Relaxed structures: amorphous W66N34

A learned potential made each cell by melting and quenching, and DFT then relaxed it at 0 K.

A cell of the glass, with its volume free (34 N and 66 W atoms), relaxed in r2SCAN:
100
Lattice="10.9943 0 0 0 10.9943 0 0 0 10.9943" pbc="T T T"
N 10.589 4.496 0.131
W 0.513 6.372 0.072
W 8.432 6.539 0.143
W 10.09 8.928 0.167
N 2.392 9.808 0.178
N 4.466 0.96 0.46
W 5.54 10.092 0.501
W 9.084 0.545 0.624
W 3.02 5.242 0.593
W 5.879 7.194 0.81
W 0.772 0.155 0.886
N 2.388 6.929 0.987
W 6.455 1.73 1.11
W 8.798 3.883 1.198
W 3.024 2.232 1.341
W 5.537 4.419 1.437
N 7.304 10.797 1.363
W 1.407 8.603 1.471
W 0.549 4.209 1.862
W 8.007 8.88 1.882
N 3.612 4.04 2.132
N 5.874 8.852 2.175
W 10.189 6.835 2.326
N 5.306 6.219 2.497
W 10.339 1.993 2.644
N 1.428 2.629 2.705
N 1.183 10.268 2.663
W 7.451 5.925 2.751
N 3.565 0.916 2.915
W 8.008 0.433 3.206
N 6.179 1.478 3.18
W 10.307 9.553 3.179
W 4.464 10.095 3.154
N 0.777 7.816 3.256
W 4.517 2.634 3.402
W 7.222 3.276 3.4
W 9.701 4.63 3.812
N 3.595 8.499 3.848
N 9.905 0.549 4.166
W 6.751 9.141 4.211
W 4.786 6.886 4.382
N 6.929 6.91 4.425
W 1.84 9.355 4.399
W 0.984 3.165 4.643
W 8.917 7.346 4.661
W 0.848 6.383 4.763
W 3.201 0.747 4.938
N 2.858 6.427 4.935
N 3.135 2.882 4.962
W 6.127 0.791 5.174
W 9.051 2.314 5.249
N 6.986 2.933 5.471
W 7.191 5.084 5.577
W 8.98 10.308 5.596
N 5.101 5.35 5.685
W 4.432 9.321 5.703
W 0.379 0.621 5.83
W 3.001 4.701 5.88
N 7.839 8.68 5.855
W 9.986 5.172 6.411
W 0.054 8.297 6.373
W 2.761 7.483 6.796
W 2.529 2.183 7.022
W 5.468 6.907 7.07
W 2.317 10.284 7.123
W 6.734 9.758 7.184
W 8.185 7.298 7.337
W 6.534 2.696 7.399
W 0.018 2.904 7.435
W 4.789 0.729 7.463
N 8.275 5.204 7.497
W 8.907 1.224 7.647
N 2.95 4.115 7.779
W 1.239 5.404 7.9
N 1.115 7.534 8.096
W 9.591 9.907 8.334
N 5.514 3.984 8.517
N 3.953 7.278 8.491
W 4.591 9.158 8.694
W 0.726 0.519 8.787
N 3.543 1.817 8.794
N 9.611 2.762 8.858
W 4.097 5.345 8.921
W 10.252 7.341 8.9
W 7.006 5.386 9.01
W 9.655 4.832 9.347
W 6.989 0.26 9.392
W 2.151 3.194 9.536
W 1.333 9.128 9.54
N 2.04 5.293 9.828
W 7.424 8.517 9.781
W 3.386 0.072 9.9
W 5.088 2.435 9.932
W 7.964 2.633 9.919
N 8.638 10.129 10.114
N 5.41 8.436 10.34
N 1.635 1.513 10.644
W 10.758 2.477 10.566
N 4.874 5.728 10.853
N 6.54 3.522 10.983

A cell of the glass, with its volume free (34 N and 66 W atoms), relaxed in r2SCAN:
100
Lattice="10.9921 0 0 0 10.9921 0 0 0 10.9921" pbc="T T T"
N 3.851 7.16 0.067
N 9.178 0.55 0.334
N 5.673 1.52 0.446
W 6.734 8.984 0.428
N 9.06 6.218 0.528
W 4.546 5.014 0.64
W 1.729 7.851 0.572
N 2.834 9.669 0.619
W 10.169 9.712 0.677
N 2.857 1.398 0.812
N 1.196 5.863 1.039
W 7.203 5.421 1.143
W 7.398 0.484 1.218
W 0.895 2.275 1.214
W 4.393 0.045 1.257
W 8.919 2.712 1.307
N 0.546 0.155 1.403
W 10.17 4.994 1.617
N 0.346 8.436 1.79
W 4.805 7.548 1.931
W 6.048 2.753 2.088
N 3.684 5.572 2.41
N 2.848 8.086 2.387
W 1.91 9.961 2.55
N 1.811 3.074 2.826
W 1.623 5.04 2.791
N 8.242 10.767 2.992
W 10.386 0.301 3.053
W 6.298 9.485 3.062
N 3.42 0.065 3.309
W 7.447 6.943 3.346
W 8.087 4.31 3.424
W 5.372 4.986 3.399
W 10.716 3.055 3.537
W 0.052 8.462 3.734
N 4.809 3.066 3.786
W 5.094 0.947 3.942
N 1.16 6.779 3.885
N 9.205 7.62 3.92
W 8.139 1.609 3.962
W 3.216 6.978 4.018
N 4.758 8.504 4.034
W 2.03 1.477 4.124
W 10.301 5.931 4.184
W 8.557 9.428 4.442
N 2.702 5.08 4.887
W 3.499 9.835 5.145
N 6.784 0.841 5.335
W 0.704 10.347 5.322
W 6.332 2.947 5.35
W 6.199 8.163 5.543
W 3.763 3.454 5.559
W 10.44 1.476 5.676
W 6.7 5.591 5.746
W 9.232 3.796 5.783
W 1.087 3.959 5.804
N 2.98 8.018 5.937
N 0.18 8.402 5.947
N 10.658 5.462 6.026
N 7.849 8.996 6.252
N 4.953 6.573 6.412
W 5.372 0.099 6.589
W 2.237 1.568 6.672
W 2.901 6.055 6.666
N 8.317 5.185 6.842
W 8.048 1.119 7.048
W 9.687 9.325 7.057
W 1.687 8.86 7.234
W 4.352 8.229 7.599
W 0.443 6.162 7.767
W 7.495 3.563 7.867
W 5.164 5.127 7.876
W 4.967 2.33 7.99
W 10.725 3.029 8
W 6.911 9.136 8.098
W 0.026 0.37 8.156
W 7.878 6.543 8.187
N 9.768 7.457 8.209
W 2.582 3.749 8.313
W 3.229 10.976 8.444
N 5.058 9.993 8.503
N 1.479 10.022 8.928
N 10.747 4.869 9.055
N 6.906 5.099 9.264
W 3.012 6.265 9.316
W 10.989 8.682 9.379
W 8.635 10.407 9.566
W 6 0.433 9.676
W 8.924 1.903 9.669
N 1.293 7.201 9.684
W 9.061 4.584 10.107
W 5.807 6.784 10.06
W 8.672 7.65 10.312
W 4.368 9.094 10.303
W 6.527 3.247 10.422
N 3.013 4.436 10.367
W 3.832 2.576 10.508
W 0.974 4.366 10.604
W 1.722 0.035 10.673
N 10.424 2.889 10.737

A cell of the glass, with its volume free (34 N and 66 W atoms), relaxed in r2SCAN:
100
Lattice="10.9649 0 0 0 10.9649 0 0 0 10.9649" pbc="T T T"
W 1.276 6.363 0.072
W 6.616 8.645 0.118
W 10.907 0.006 0.415
W 4.201 1.75 0.385
W 3.917 5.025 0.419
W 6.893 0.627 0.597
W 8.18 4.264 0.775
W 4.546 9.944 1.118
W 8.778 9.701 1.323
N 2.472 2.266 1.423
N 7.977 2.226 1.516
W 2.472 8.379 1.488
W 10.054 2.547 1.576
W 1.619 4.171 1.6
W 5.087 7.188 1.828
W 10.637 8.053 1.806
N 0.967 9.755 1.841
W 2.384 0.27 2.019
W 6.104 2.945 1.967
W 10.269 5.436 2.078
N 9.865 0.475 2.185
W 7.716 6.683 2.205
N 7.164 4.638 2.521
N 3.287 7.285 2.917
W 6.708 9.291 2.871
W 5.238 0.53 3.036
N 0.431 2.822 3.045
W 3.76 2.829 3.01
W 8.125 0.997 3.263
W 3.786 5.381 3.456
W 1.329 6.734 3.597
W 0.134 0.935 3.858
N 7.913 7.799 3.921
N 10.726 8.081 3.931
W 1.177 9.489 3.891
W 4.008 8.962 4.035
N 10.677 5.358 4.08
W 9.208 9.446 4.121
W 6.156 4.735 4.191
W 9.71 3.441 4.318
W 1.56 4.021 4.284
W 2.985 0.747 4.738
W 6.097 7.313 4.746
N 8.024 2.341 4.822
W 8.71 5.971 4.766
W 5.943 2.083 5.048
N 2.314 8.124 5.117
N 1.2 10.808 5.309
W 6.633 10.273 5.403
N 0.226 3.48 5.766
W 9.026 0.73 5.852
W 3.5 3.401 5.908
N 7.009 5.656 5.939
N 3.708 10.112 5.88
W 2.852 6.2 5.973
W 0.227 5.548 6.114
W 0.735 1.56 6.303
W 7.762 3.711 6.308
N 6.9 8.391 6.251
N 9.502 6.968 6.483
N 2.683 1.683 6.736
W 8.773 8.985 6.74
W 4.562 0.806 6.915
W 2.742 8.849 7.019
N 4.027 5.091 7.121
N 1.417 6.782 7.361
W 5.459 3.753 7.493
N 9.983 1.682 7.621
N 5.803 10.372 7.554
W 7.836 6.443 7.677
W 7.353 0.703 7.821
W 10.631 3.65 7.818
N 4.174 8.065 7.972
W 10.738 10.825 8.224
W 6.149 8.513 8.281
N 9.969 8.904 8.348
N 1.5 9.699 8.301
N 7.482 2.659 8.362
W 2.18 5.028 8.393
W 10.556 6.497 8.464
W 3.317 2.249 8.734
N 6.281 4.97 8.868
W 8.387 4.392 9.039
N 1.334 3.31 9.053
N 7.605 7.634 9.48
W 8.455 9.821 9.506
W 5.195 10.885 9.542
W 9.224 1.82 9.627
N 3.054 6.034 9.852
W 0.26 8.691 9.923
W 6.124 3.073 10.006
W 2.575 10.506 9.977
N 4.053 3.474 10.149
W 4.129 7.902 10.062
W 10.74 4.326 10.417
N 2.185 8.401 10.408
W 6.384 6.032 10.541
W 1.341 1.958 10.703
W 9.129 6.854 10.706
N 8.824 0.258 10.89

A cell of the glass, with its volume free (34 N and 66 W atoms), relaxed in r2SCAN:
100
Lattice="11.0114 0 0 0 11.0114 0 0 0 11.0114" pbc="T T T"
N 0.771 6.363 0.375
W 10.836 8.355 0.398
N 6.094 7.602 0.495
N 7.338 2.469 0.616
N 9.005 5.249 0.669
W 2.699 7.535 0.829
W 1.879 10.546 0.914
W 9.371 3.133 1.268
W 1.722 4.666 1.274
W 4.287 4.85 1.323
W 3.357 2.172 1.431
W 10.232 0.268 1.509
N 5.378 9.706 1.81
N 8.117 10.427 1.84
W 10.288 6.053 1.913
N 6.081 5.407 2.135
N 10.975 4.045 2.185
N 2.059 8.773 2.236
W 7.731 1.372 2.273
W 5.375 7.312 2.358
W 0.88 2.254 2.503
N 10.791 7.906 2.522
W 8.872 8.647 2.481
N 4.531 3.145 2.723
W 3.724 9.651 2.917
N 8.42 3.246 3.144
N 8.765 6.48 3.208
W 0.562 9.599 3.194
W 3.005 6.07 3.383
W 6.595 10.086 3.351
N 0.063 0.596 3.513
N 6.424 1.168 3.785
W 5.343 4.837 3.82
N 3.899 7.833 3.775
W 0.492 4.817 4.023
W 2.864 3.334 4.086
W 9.636 1.889 4.168
W 7.319 7.281 4.289
W 8.746 4.637 4.51
W 10.32 7.176 4.544
N 2.276 10.081 4.476
N 4.926 10.168 4.532
N 1.375 6.656 4.564
W 1.514 1.023 4.896
N 3.59 1.615 5.015
W 5.468 2.521 4.955
N 0.046 9.05 5.121
W 9.055 9.586 5.071
W 7.675 0.786 5.399
W 4.638 7.012 5.552
W 1.977 8.205 5.771
W 0.447 3.066 5.93
W 6.225 9.359 5.942
W 3.594 10.754 5.939
W 6.665 5.16 6.144
W 2.394 5.422 6.081
N 6.592 7.362 6.291
N 3.824 8.727 6.382
W 8.465 3.155 6.715
W 8.668 7.401 6.662
W 10.311 5.293 6.825
W 9.998 0.824 6.875
W 3.343 2.581 6.888
N 6.488 0.155 7.001
W 10.922 9.451 7.158
W 6.094 2.075 7.385
N 3.61 0.528 7.755
W 4.58 5.008 7.778
W 0.849 7.063 7.847
W 8.225 10.179 7.93
W 1.527 0.969 8.058
W 1.526 4.139 8.219
W 3.678 7.717 8.188
N 9.322 4.397 8.297
N 4.648 3.079 8.435
W 6.502 7.792 8.356
W 5.394 10.288 8.548
W 10.455 2.726 8.635
W 7.545 5.142 8.664
N 7.367 2.901 8.785
W 9.606 7.882 9.146
N 3.614 9.481 9.248
W 1.563 9.129 9.46
N 7.152 10.987 9.548
W 10.593 10.819 9.674
N 7.736 8.432 9.778
W 2.25 5.928 9.867
W 3.39 0.435 10.006
W 3.344 3.352 10.01
W 10.508 5.387 9.992
W 8.473 1.559 10.12
W 6.027 3.183 10.245
W 5.02 6.272 10.203
N 10.103 3.234 10.49
N 6.722 5.041 10.498
N 4.612 1.796 10.816
W 0.938 2.082 10.754
W 7.802 6.693 10.942
W 8.362 9.982 10.876
W 4.628 8.95 11.002

A cell of the glass, with its volume free (34 N and 66 W atoms), relaxed in r2SCAN:
100
Lattice="11.0633 0 0 0 11.0633 0 0 0 11.0633" pbc="T T T"
W 0.933 8.332 0.058
N 1.472 4.842 0.214
W 0.595 2.949 0.372
W 9.39 9.939 0.407
W 10.463 5.665 0.484
N 2.942 8.038 0.514
W 7.49 1.001 0.646
W 6.503 3.527 0.645
W 4.508 6.783 0.702
W 6.677 9.127 0.663
W 1.145 10.94 0.673
W 3.488 4.036 0.847
N 2.989 0.61 1.292
N 5.728 10.932 1.308
W 3.897 9.758 1.362
W 9.242 2.88 1.626
W 8.676 7.662 1.622
W 4.803 1.641 1.718
N 0.649 7.077 1.738
N 5.233 8.345 1.922
N 5.109 3.622 2.11
W 10.21 0.55 2.286
W 1.396 4.902 2.267
W 8.072 5.145 2.297
W 2.12 2.031 2.449
N 0.316 3.168 2.465
W 10.786 9.008 2.571
W 2.332 7.801 2.67
W 4.346 5.297 3.036
W 6.478 7.279 2.982
W 8.001 10.268 3.239
N 8.643 3.516 3.435
W 10.547 6.475 3.382
N 3.272 9.655 3.411
N 4.126 1.522 3.538
N 6.403 5.382 3.6
W 1.474 10.481 3.778
N 3.81 7.072 3.909
N 1.597 1.586 4.249
W 10.445 4.086 4.169
W 8.502 1.824 4.432
W 8.628 8.047 4.476
N 7.008 0.353 4.633
N 3.842 4.346 4.747
W 2.272 5.808 4.656
W 10.03 10.355 4.94
W 3.291 1.164 5.15
W 0.527 8.127 5.201
W 3.306 8.531 5.155
W 11.006 1.668 5.259
W 7.504 5.316 5.252
N 7.334 3.197 5.582
W 9.861 6.109 6.07
W 7.546 10.011 6.136
W 6.478 1.411 6.336
N 4.894 7.8 6.28
N 3.51 10.479 6.267
W 3.313 3.671 6.352
N 4.614 2.061 6.528
W 1.267 10.313 6.615
N 2.08 5.417 6.679
W 6.745 7.445 6.662
N 2.024 8.286 6.733
W 0.576 4.166 6.756
W 8.923 3.35 6.962
W 6.096 4.073 7.043
N 10.789 2.318 7.114
W 9.668 8.78 7.24
W 9.569 0.657 7.426
W 3.443 6.695 7.439
W 5.174 9.657 7.448
N 7.548 0.445 7.681
N 4.44 4.913 7.695
W 3.729 0.774 7.942
N 9.065 6.963 7.904
W 1.231 1.687 8.319
W 0.958 7.769 8.345
W 7.662 5.579 8.445
N 1.958 10.758 8.525
W 10.386 5.495 8.68
N 4.022 8.219 8.684
N 8.968 2.333 8.781
N 2.142 6.289 9.018
W 6.98 2.211 9.229
W 11.045 10.145 9.153
W 7.644 10.155 9.153
N 4.807 1.821 9.294
W 4.688 3.88 9.429
W 2.075 4.436 9.445
W 5.99 8.052 9.413
W 3.054 9.554 9.776
W 8.97 7.873 9.87
N 10.878 6.981 10.032
W 5.287 11.061 10.2
N 1.068 1.332 10.301
W 9.848 1.257 10.273
W 8.814 3.901 10.303
W 3.125 1.713 10.534
N 5.251 5.084 10.908
W 7.097 6.194 11.034

A cell of the glass, with its volume free (34 N and 66 W atoms), relaxed in r2SCAN:
100
Lattice="10.9313 0 0 0 10.9313 0 0 0 10.9313" pbc="T T T"
W 10.406 9.285 0.073
N 3.19 6.215 0.286
W 9.202 3.808 0.406
W 6.196 3.039 0.706
W 4.925 7.222 0.726
W 4.115 9.71 0.743
N 5.675 5.07 0.846
W 10.238 6.436 1.115
W 1.719 0.043 1.297
W 0.917 4.201 1.424
W 2.081 7.428 1.352
N 7.212 9.67 1.367
N 10.632 10.808 1.408
W 5.968 0.392 1.6
N 4.293 2.899 1.577
W 3.715 4.818 1.748
N 9.765 8.364 1.896
N 3.749 0.291 2.166
N 3.711 8.342 2.203
W 8.819 10.414 2.247
W 8.161 2.244 2.297
W 10.852 1.97 2.379
N 6.339 7.148 2.351
W 6.891 5.054 2.552
W 2.75 2.111 2.676
N 1.403 9.761 2.952
W 8.43 7.338 3.058
W 9.767 4.61 3.225
W 6.405 9.038 3.193
W 5.395 2.784 3.437
W 4.525 6.869 3.487
W 1.311 6.161 3.634
W 10.788 8.627 3.751
W 4.377 0.214 4.115
W 7.055 0.685 4.248
N 10.169 6.614 4.188
W 2.756 8.807 4.15
W 1.361 0.351 4.395
W 0.859 3.3 4.432
W 3.235 4.637 4.392
N 4.899 8.909 4.561
W 9.717 1.242 4.758
W 7.679 3.173 4.835
W 8.558 9.453 5.024
W 8.376 5.72 5.127
N 10.515 10.205 5.125
W 5.751 5.026 5.173
W 3.096 2.356 5.484
W 6.401 7.539 5.622
N 8.388 7.572 6.12
N 2.831 8.864 6.145
W 9.943 3.866 6.229
W 3.052 6.866 6.237
W 10.621 7.039 6.241
W 5.971 10.033 6.196
W 5.497 2.046 6.313
W 0.927 9.424 6.517
W 3.319 10.839 6.649
N 9.576 1.839 6.679
N 5.001 6.448 6.715
W 1.436 4.879 6.774
W 0.742 1.655 6.898
N 8.095 9.92 7.041
W 4.419 4.477 7.263
W 7.575 1.005 7.355
W 7.361 4.434 7.444
N 0.016 10.803 7.721
N 4.69 9.864 7.79
W 3.057 2.276 8.138
W 8.15 8.176 8.084
N 10.04 7.191 8.192
N 7.453 6.256 8.352
N 3.277 7.084 8.496
W 9.303 2.51 8.56
W 1.104 7.422 8.563
N 1.776 9.26 8.636
W 5.465 6.98 8.728
W 9.953 5.277 8.764
N 1.069 5.287 8.878
W 9.419 10.55 8.871
W 6.014 2.911 8.973
W 5.073 0.428 9.145
N 7.1 10.814 9.097
W 1.36 0.242 9.277
N 4.178 3.583 9.275
W 3.745 8.909 9.253
N 8.428 4.076 9.352
W 2.991 5.181 9.443
W 0.859 3.234 9.463
N 8.799 8.83 9.896
W 7.125 5.38 10.323
N 3.066 0.027 10.419
W 6.646 9.271 10.359
W 7.675 1.194 10.502
N 9.162 5.899 10.598
N 6.583 7.311 10.576
W 3.467 2.013 10.776
W 10.323 1.289 10.86
N 2.216 3.814 10.907
N 0.67 7.698 10.868
